Relaxed structures from a DFT study of one V atom on free-standing monolayer 1H-MoS2 with two neighbouring S vacancies in the upper face

They can include metastable forms and reference structures, such as a clean host or a free molecule. Learned potentials proposed many of the starting structures, and made any amorphous part.

A slab (Mo27S52V, net moment 3 μB), relaxed in r2SCAN+rVV10:
80
Lattice="14.2758 8.2421 0 -14.2758 8.2421 0 0 0 17" pbc="T T F"
S 0.799 15.081 6.75
S -0.809 1.461 6.77
S 2.37 1.448 6.936
S -2.43 15.077 6.902
S 0.812 4.148 6.993
S -2.41 4.156 6.974
S -10.264 6.845 6.95
S 10.295 9.626 6.992
S -0.82 12.348 6.997
S 2.412 12.325 6.971
S 5.586 12.335 7.045
S -5.555 4.124 7.065
S 3.974 4.103 7.128
S 7.129 4.124 7.147
S 5.563 6.848 7.138
S -7.141 6.889 7.087
S -3.983 6.9 7.087
S -0.801 6.906 7.059
S 2.392 6.865 7.098
S 8.735 6.871 7.108
S -8.755 9.645 7.116
S -5.575 9.638 7.132
S -2.394 9.638 7.097
S 0.786 9.616 7.068
S 3.979 9.59 7.087
S 7.148 9.592 7.092
S -3.983 12.365 7.098
Mo 13.536 7.848 8.23
Mo 0.693 2.236 8.431
Mo -2.325 2.283 8.443
Mo -11.984 7.781 8.359
Mo 0.802 13.344 8.44
Mo 3.954 13.271 8.539
Mo 3.881 2.25 8.648
Mo -7.141 5.038 8.622
Mo -3.961 5.036 8.605
Mo -0.802 5.021 8.553
Mo 2.361 5.013 8.634
Mo -8.772 7.785 8.613
Mo -2.382 7.797 8.64
Mo 0.789 7.787 8.632
Mo 10.406 7.82 8.576
Mo 2.375 10.545 8.6
Mo 5.563 10.528 8.634
Mo 8.753 10.533 8.616
Mo -0.782 10.566 8.62
Mo -2.333 13.327 8.573
Mo 5.542 5.024 8.703
Mo 8.744 5.052 8.677
Mo -5.566 7.791 8.663
Mo 3.965 7.779 8.669
Mo 7.164 7.786 8.675
Mo -7.166 10.534 8.696
Mo -3.963 10.553 8.67
S -2.329 4.036 10.088
S 0.713 3.993 10.084
S -10.496 6.869 10.051
S -12.282 9.392 10.124
S 10.462 9.637 10.102
S -0.711 12.504 10.119
S 2.333 12.458 10.085
S -2.044 15.261 10.064
S -5.537 4.122 10.171
S 3.904 4.074 10.219
S -0.796 6.829 10.161
S 2.354 6.848 10.202
S -7.189 6.865 10.187
S -3.958 6.852 10.192
S 5.559 6.878 10.237
S 8.83 6.916 10.19
S -8.806 9.581 10.209
S -5.554 9.619 10.232
S -2.352 9.641 10.2
S 0.798 9.641 10.174
S 3.952 9.645 10.19
S 7.172 9.636 10.2
S -3.893 12.421 10.192
S 5.52 12.385 10.152
V 0.591 15.443 10.237
S 7.148 4.129 10.25

A slab (Mo27S52V, net moment 1 μB), relaxed in r2SCAN+rVV10:
80
Lattice="14.2758 8.2421 0 -14.2758 8.2421 0 0 0 17" pbc="T T F"
S -0.806 1.473 6.769
S 0.802 15.093 6.75
S 2.373 1.46 6.936
S 11.849 6.847 6.902
S -2.406 4.169 6.973
S 0.816 4.159 6.992
S -10.261 6.857 6.95
S 10.298 9.637 6.991
S 2.416 12.338 6.971
S 5.589 12.347 7.045
S -0.816 12.361 6.997
S -5.552 4.136 7.064
S 3.978 4.115 7.127
S 7.133 4.136 7.146
S -7.138 6.901 7.087
S -3.98 6.913 7.086
S -0.798 6.919 7.058
S 2.396 6.877 7.097
S 5.567 6.86 7.137
S 8.739 6.883 7.108
S 0.79 9.628 7.068
S 3.983 9.602 7.086
S 7.152 9.605 7.092
S -8.751 9.657 7.115
S -5.572 9.65 7.131
S -2.391 9.651 7.096
S -3.979 12.378 7.098
Mo 13.539 7.861 8.23
Mo 0.696 2.248 8.431
Mo -2.321 2.295 8.442
Mo -11.981 7.792 8.36
Mo 0.806 13.356 8.44
Mo 3.957 13.283 8.539
Mo 3.885 2.262 8.647
Mo -3.958 5.048 8.603
Mo -0.798 5.034 8.551
Mo 2.364 5.025 8.633
Mo -7.138 5.05 8.621
Mo -8.769 7.798 8.613
Mo -2.379 7.81 8.639
Mo 0.792 7.799 8.631
Mo 10.41 7.832 8.575
Mo 5.566 10.54 8.634
Mo 8.757 10.545 8.615
Mo -0.778 10.579 8.619
Mo 2.378 10.557 8.6
Mo -2.329 13.34 8.573
Mo 5.545 5.036 8.703
Mo 8.748 5.064 8.676
Mo -5.563 7.803 8.662
Mo 3.969 7.792 8.668
Mo 7.168 7.798 8.674
Mo -7.163 10.547 8.695
Mo -3.959 10.565 8.669
S 1.996 1.162 10.123
S -2.326 4.049 10.087
S 0.716 4.006 10.083
S -10.493 6.882 10.052
S 10.466 9.65 10.101
S -0.707 12.515 10.119
S 2.336 12.47 10.085
S -2.039 15.274 10.064
S -5.533 4.134 10.17
S 3.907 4.087 10.218
S 7.152 4.141 10.25
S -0.792 6.842 10.16
S -7.185 6.878 10.187
S -3.955 6.864 10.191
S 2.357 6.86 10.201
S 5.562 6.89 10.236
S 8.833 6.928 10.189
S -8.802 9.594 10.208
S -5.551 9.631 10.231
S 7.175 9.648 10.2
S -2.349 9.654 10.199
S 0.801 9.653 10.173
S 3.956 9.657 10.19
S -3.889 12.433 10.192
S 5.523 12.397 10.152
V 0.595 15.457 10.237

A slab (Mo27S52V, net moment 1 μB), relaxed in r2SCAN+rVV10:
80
Lattice="14.2758 8.2421 0 -14.2758 8.2421 0 0 0 17" pbc="T T F"
V 0.791 0.458 6.304
S -0.945 1.447 7.297
S 2.504 1.446 7.327
S 0.781 14.943 7.297
S 0.806 4.2 7.399
S -10.236 6.841 7.399
S 11.86 6.847 7.366
S -5.568 4.128 7.549
S -2.444 4.171 7.454
S -0.808 6.91 7.526
S 0.791 9.599 7.549
S 10.253 9.644 7.472
S -0.798 12.3 7.472
S 2.39 12.283 7.454
S 5.58 12.33 7.526
S 3.997 4.142 7.551
S 7.145 4.126 7.589
S -7.122 6.876 7.555
S -3.985 6.893 7.564
S 2.394 6.879 7.555
S 5.562 6.863 7.589
S 8.715 6.866 7.551
S -8.69 9.633 7.551
S -5.552 9.628 7.589
S -2.394 9.619 7.564
S 3.977 9.588 7.564
S 7.133 9.603 7.564
S -3.972 12.357 7.551
Mo 0.707 2.319 8.822
Mo -11.915 7.696 8.822
Mo 13.485 7.786 8.754
Mo -2.371 2.308 8.935
Mo 0.813 13.278 8.935
Mo -0.805 5.023 9.008
Mo 10.368 7.809 9.026
Mo -2.329 13.317 9.026
Mo 3.947 13.276 9.008
Mo 3.949 2.28 9.062
Mo -7.147 5.039 9.103
Mo -3.973 5.04 9.091
Mo 2.36 5.017 9.068
Mo 5.552 5.033 9.14
Mo 8.748 5.051 9.123
Mo -8.751 7.778 9.068
Mo -5.559 7.791 9.135
Mo -2.385 7.789 9.115
Mo 0.79 7.776 9.103
Mo 3.967 7.775 9.135
Mo 7.156 7.786 9.132
Mo -7.141 10.534 9.14
Mo -3.955 10.547 9.132
Mo -0.788 10.534 9.096
Mo 2.378 10.524 9.091
Mo 5.553 10.524 9.115
Mo 8.729 10.535 9.096
S 2.133 1.232 10.403
S 0.715 3.986 10.531
S -10.466 6.868 10.531
S 12.125 7.001 10.511
S -2.327 4.048 10.578
S -0.795 6.816 10.629
S 8.812 6.905 10.647
S 10.432 9.622 10.582
S -3.89 12.422 10.647
S 2.342 12.445 10.578
S 5.505 12.388 10.629
S -0.728 12.466 10.582
S -5.55 4.121 10.658
S 3.915 4.078 10.651
S 7.154 4.131 10.693
S 2.358 6.826 10.661
S -7.186 6.872 10.661
S -3.962 6.855 10.676
S 5.562 6.867 10.696
S -8.787 9.594 10.652
S -5.548 9.626 10.696
S -2.362 9.629 10.678
S 0.794 9.617 10.658
S 3.955 9.627 10.676
S 7.158 9.625 10.678

A slab (Mo27S52V, net moment 1 μB), relaxed in r2SCAN+rVV10:
80
Lattice="14.2758 8.2421 0 -14.2758 8.2421 0 0 0 17" pbc="T T F"
V 13.46 7.773 6.133
S 0.803 15.07 7.55
S -0.822 1.404 7.55
S 2.434 1.406 7.554
S 0.813 4.145 7.624
S -2.422 4.153 7.631
S -10.281 6.874 7.624
S 10.252 9.625 7.643
S -0.816 12.309 7.644
S 2.385 12.311 7.631
S -5.576 4.128 7.71
S 3.984 4.122 7.731
S -7.138 6.879 7.723
S -3.987 6.882 7.726
S -0.805 6.876 7.7
S 2.388 6.864 7.723
S 8.721 6.87 7.738
S 11.922 6.882 7.661
S -8.715 9.633 7.731
S -2.401 9.606 7.729
S 0.786 9.592 7.711
S 3.966 9.591 7.725
S 7.118 9.603 7.729
S -3.966 12.361 7.738
S 5.552 12.35 7.7
S 7.144 4.125 7.764
S 5.554 6.857 7.757
S -5.561 9.625 7.757
Mo 0.792 2.21 9.062
Mo -2.397 2.279 9.113
Mo -11.967 7.824 9.061
Mo 13.618 7.863 9.137
Mo 0.775 13.269 9.113
Mo 3.924 2.266 9.25
Mo -0.805 4.999 9.201
Mo 10.35 7.831 9.233
Mo -2.319 13.291 9.234
Mo 3.926 13.288 9.201
Mo -7.157 5.041 9.268
Mo -3.973 5.03 9.251
Mo 2.368 5.012 9.252
Mo 5.548 5.028 9.313
Mo 8.746 5.05 9.305
Mo -8.752 7.788 9.251
Mo -5.564 7.783 9.298
Mo -2.386 7.774 9.278
Mo 0.786 7.767 9.268
Mo 3.958 7.775 9.298
Mo 7.145 7.786 9.3
Mo -7.148 10.534 9.313
Mo -3.961 10.538 9.301
Mo -0.794 10.528 9.257
Mo 2.369 10.529 9.251
Mo 5.539 10.531 9.278
Mo 8.72 10.534 9.257
S 2.153 1.244 10.739
S -2.346 4.033 10.748
S 0.736 3.972 10.713
S -10.469 6.895 10.712
S 12.111 6.993 10.729
S 2.32 12.437 10.748
S -5.556 4.12 10.817
S 3.919 4.08 10.833
S -3.965 6.843 10.836
S -0.796 6.809 10.801
S 2.354 6.832 10.833
S -7.183 6.866 10.833
S 8.789 6.905 10.833
S -8.783 9.597 10.833
S -2.363 9.614 10.839
S 0.789 9.613 10.817
S 3.944 9.63 10.836
S 7.144 9.631 10.839
S 10.401 9.636 10.774
S -3.903 12.402 10.833
S -0.731 12.432 10.775
S 5.498 12.391 10.8
S 7.148 4.128 10.867
S 5.55 6.869 10.862
S -5.553 9.615 10.863

A slab (Mo27S52V, net moment 1 μB), relaxed in r2SCAN+rVV10:
80
Lattice="14.2758 8.2421 0 -14.2758 8.2421 0 0 0 17" pbc="T T F"
V -0.784 14.213 6.314
S -0.796 1.412 7.288
S 11.72 6.957 7.28
S -0.793 12.197 7.335
S 0.94 15.185 7.3
S 2.437 1.448 7.398
S 0.817 4.133 7.449
S -10.231 6.897 7.433
S 2.429 12.319 7.404
S -5.557 4.125 7.547
S -2.402 4.115 7.469
S -0.796 6.863 7.522
S 2.39 6.857 7.549
S 8.659 6.881 7.527
S -2.403 9.57 7.519
S 0.808 9.565 7.511
S 3.981 9.594 7.542
S 10.279 9.668 7.474
S -4.02 12.342 7.482
S 5.583 12.354 7.522
S 3.98 4.129 7.556
S 7.115 4.122 7.564
S -7.116 6.874 7.55
S -3.974 6.856 7.551
S 5.538 6.866 7.577
S -8.714 9.636 7.551
S -5.567 9.607 7.558
S 7.133 9.618 7.557
Mo -0.831 15.994 8.691
Mo 0.788 13.299 8.821
Mo -2.31 2.248 8.949
Mo 0.759 2.239 8.894
Mo -11.891 7.841 8.87
Mo -2.36 13.316 8.917
Mo -0.794 4.993 9.029
Mo 10.31 7.819 9.014
Mo -0.791 10.505 9.038
Mo 2.372 10.543 9.046
Mo 3.944 13.3 9
Mo 3.938 2.284 9.082
Mo -7.138 5.043 9.102
Mo -3.956 5.013 9.089
Mo 2.367 5.012 9.084
Mo 5.543 5.036 9.132
Mo 8.726 5.051 9.081
Mo -8.726 7.79 9.079
Mo -5.546 7.779 9.119
Mo -2.378 7.766 9.093
Mo 0.792 7.764 9.088
Mo 3.953 7.783 9.123
Mo 7.129 7.793 9.119
Mo -7.142 10.535 9.121
Mo -3.958 10.536 9.076
Mo 5.547 10.54 9.101
Mo 8.736 10.539 9.095
S -2.199 15.204 10.443
S 2.189 1.269 10.547
S -10.436 6.894 10.536
S -0.748 12.483 10.461
S 2.29 12.48 10.51
S -2.317 4.009 10.578
S 0.735 3.977 10.555
S -0.791 6.812 10.625
S 8.777 6.893 10.63
S -2.36 9.63 10.631
S 0.789 9.633 10.617
S 10.433 9.606 10.581
S 3.934 9.651 10.649
S -3.885 12.424 10.569
S 5.498 12.4 10.62
S -5.542 4.117 10.658
S 3.929 4.093 10.664
S 7.159 4.133 10.67
S -3.947 6.841 10.662
S 2.353 6.839 10.661
S -7.158 6.872 10.663
S 5.543 6.876 10.686
S -8.762 9.606 10.656
S -5.531 9.628 10.663
S 7.147 9.634 10.666

A slab (Mo27S52V, net moment 1 μB), relaxed in r2SCAN+rVV10:
80
Lattice="14.2758 8.2421 0 -14.2758 8.2421 0 0 0 17" pbc="T T F"
V -13.466 8.702 6.122
S 2.467 1.427 7.519
S -0.82 1.341 7.584
S 0.803 4.138 7.64
S -10.287 6.869 7.643
S 0.759 15.099 7.594
S -5.569 4.122 7.746
S -2.417 4.125 7.677
S 4 4.151 7.73
S -7.131 6.872 7.745
S -0.804 6.872 7.73
S 2.387 6.872 7.741
S -8.68 9.629 7.731
S 0.786 9.6 7.742
S 10.273 9.625 7.686
S -0.811 12.32 7.679
S 2.37 12.328 7.673
S 5.551 12.352 7.733
S -2.366 15.116 7.65
S 7.155 4.13 7.767
S -3.977 6.872 7.755
S 5.562 6.876 7.77
S 8.727 6.871 7.754
S -5.541 9.618 7.771
S -2.389 9.607 7.757
S 3.967 9.604 7.753
S 7.13 9.613 7.759
S -3.964 12.362 7.754
Mo 0.825 2.202 9.07
Mo -11.952 7.86 9.07
Mo -0.797 16.022 9.143
Mo -2.369 2.244 9.159
Mo 3.962 2.286 9.236
Mo -0.803 4.991 9.23
Mo 0.752 13.298 9.151
Mo 3.922 13.294 9.232
Mo -7.155 5.041 9.299
Mo -3.968 5.022 9.286
Mo 2.373 5.01 9.258
Mo 5.559 5.039 9.315
Mo 8.744 5.048 9.318
Mo -8.749 7.792 9.262
Mo -5.558 7.781 9.32
Mo -2.381 7.773 9.308
Mo 0.789 7.766 9.295
Mo 3.961 7.779 9.317
Mo 7.151 7.791 9.322
Mo 10.358 7.804 9.26
Mo -7.132 10.536 9.316
Mo -3.954 10.537 9.322
Mo -0.792 10.535 9.292
Mo 2.367 10.535 9.282
Mo 5.543 10.535 9.308
Mo 8.731 10.531 9.295
Mo -2.338 13.306 9.259
S 2.227 1.287 10.75
S 0.75 3.954 10.726
S -10.477 6.916 10.728
S -2.337 4.015 10.779
S 3.938 4.082 10.831
S -0.791 6.804 10.829
S 2.361 6.823 10.849
S -8.772 9.612 10.833
S 0.792 9.613 10.847
S 10.415 9.618 10.807
S -0.742 12.447 10.807
S 5.496 12.396 10.831
S 2.305 12.45 10.775
S -2.219 15.201 10.803
S -5.554 4.12 10.852
S 7.148 4.127 10.876
S -3.961 6.843 10.864
S -7.185 6.874 10.853
S 5.554 6.87 10.877
S 8.783 6.895 10.853
S -5.549 9.617 10.878
S -2.362 9.616 10.868
S 3.945 9.631 10.862
S 7.148 9.629 10.869
S -3.914 12.399 10.853

A slab (Mo27S52V, net moment 3 μB), relaxed in r2SCAN+rVV10:
80
Lattice="14.2758 8.2421 0 -14.2758 8.2421 0 0 0 17" pbc="T T F"
S 0.957 14.956 6.719
S -2.554 14.983 6.811
S 0.808 4.257 6.945
S -0.815 12.242 6.944
S -2.414 4.171 7.028
S -10.285 6.871 7.036
S -11.837 9.603 6.982
S 2.432 12.263 6.966
S -5.57 4.116 7.138
S 4.006 4.094 7.135
S -7.168 6.871 7.146
S -4.015 6.879 7.123
S -0.813 6.898 7.076
S 2.431 6.898 7.088
S -2.425 9.583 7.087
S 0.811 9.578 7.057
S 4.017 9.582 7.109
S 10.289 9.637 7.063
S -4.036 12.29 7.075
S 5.578 12.335 7.103
S 5.593 6.844 7.167
S 8.734 6.873 7.154
S -8.75 9.636 7.162
S -5.607 9.598 7.158
S 7.155 9.594 7.151
S -7.144 12.345 7.173
S -0.787 1.241 7.29
V -0.759 15.471 8.057
Mo 0.911 2.42 8.436
Mo 0.81 13.231 8.397
Mo -12.01 7.728 8.461
Mo -2.371 13.212 8.519
Mo -2.428 2.353 8.58
Mo -0.8 5.04 8.585
Mo 2.394 5.061 8.617
Mo 0.805 7.777 8.629
Mo 10.409 7.81 8.615
Mo -0.788 10.497 8.592
Mo 2.392 10.507 8.613
Mo 3.931 13.266 8.585
Mo 3.893 2.259 8.679
Mo -7.161 5.033 8.688
Mo -3.971 5.048 8.662
Mo 5.558 5.019 8.728
Mo -8.786 7.785 8.678
Mo -5.586 7.775 8.71
Mo -2.4 7.781 8.656
Mo 3.99 7.78 8.689
Mo 7.172 7.777 8.722
Mo -7.165 10.522 8.737
Mo -3.983 10.508 8.676
Mo 5.561 10.522 8.687
Mo 8.742 10.52 8.69
Mo -5.525 13.265 8.694
Mo -0.565 0.684 9.62
S -2.043 15.122 10.022
S 0.786 4.095 10.111
S -10.506 6.855 10.116
S -0.728 12.408 10.06
S 2.3 12.418 10.093
S 1.835 1.081 10.249
S -5.549 4.123 10.233
S -2.336 4.106 10.184
S 3.903 4.095 10.229
S -0.788 6.848 10.172
S -3.966 6.861 10.238
S 2.373 6.861 10.208
S 8.848 6.885 10.223
S -2.355 9.617 10.202
S 0.795 9.613 10.172
S 3.951 9.628 10.226
S 10.426 9.606 10.219
S -3.889 12.368 10.194
S 5.49 12.379 10.208
S -7.204 6.861 10.252
S 5.568 6.865 10.272
S -8.817 9.594 10.258
S -5.556 9.604 10.268
S 7.16 9.621 10.263
S -7.116 12.366 10.281

A slab (Mo27S52V, net moment 3 μB), relaxed in r2SCAN+rVV10:
80
Lattice="14.2758 8.2421 0 -14.2758 8.2421 0 0 0 17" pbc="T T F"
S 1.32 14.56 6.517
S -0.977 1.723 7.029
S -12.049 9.496 6.957
S 0.769 4.282 7.131
S -10.085 6.768 7.067
S -2.486 4.256 7.234
S -8.741 9.608 7.245
S 2.499 12.131 7.163
S -0.807 12.334 7.187
V 0.218 16.293 7.229
S -5.559 4.138 7.327
S 3.939 4.082 7.255
S 7.149 4.127 7.303
S 5.56 6.836 7.325
S -7.082 6.869 7.296
S -3.985 6.929 7.326
S -0.825 6.927 7.296
S 2.386 6.882 7.301
S 8.758 6.886 7.314
S 4.001 9.54 7.316
S -5.553 9.647 7.315
S -2.392 9.64 7.307
S 0.791 9.584 7.295
S 7.136 9.58 7.329
S 10.198 9.652 7.252
S 5.647 12.272 7.257
S -3.923 12.421 7.3
S 12.159 7.063 7.39
Mo -11.829 7.505 8.411
Mo 0.683 2.379 8.526
Mo 0.942 13.252 8.525
Mo -2.5 2.365 8.733
Mo -10.443 10.421 8.714
Mo 4.016 13.215 8.711
Mo 2.345 5.01 8.795
Mo 5.527 4.987 8.845
Mo -0.83 5.054 8.788
Mo -8.733 7.763 8.781
Mo -7.174 10.532 8.84
Mo 2.403 10.471 8.842
Mo -0.775 10.56 8.823
Mo -2.276 13.345 8.813
Mo -7.139 5.036 8.86
Mo -4 5.098 8.874
Mo 8.755 5.06 8.859
Mo 3.971 7.743 8.884
Mo -5.559 7.821 8.882
Mo -2.392 7.825 8.88
Mo 0.785 7.777 8.861
Mo 7.151 7.759 8.886
Mo 10.347 7.838 8.862
Mo 5.562 10.491 8.874
Mo 8.698 10.54 8.882
Mo -3.956 10.581 8.863
Mo 13.196 8.451 9.101
S -12.255 9.311 10.056
S -10.449 6.814 10.23
S 0.724 3.994 10.278
S 3.877 3.977 10.323
S -8.866 9.593 10.324
S 2.372 12.438 10.262
S -0.614 12.514 10.266
S -5.572 4.146 10.438
S -2.376 4.105 10.369
S -0.805 6.849 10.401
S 2.357 6.804 10.407
S 5.549 6.801 10.429
S -7.19 6.891 10.402
S 8.772 6.881 10.422
S 0.784 9.625 10.408
S 3.963 9.588 10.438
S 7.135 9.592 10.449
S 10.357 9.645 10.415
S -5.576 9.667 10.418
S -2.359 9.684 10.417
S -7.145 12.352 10.4
S -3.879 12.432 10.387
S 5.52 12.363 10.38
S -3.977 6.917 10.45
S 12.021 6.942 10.483
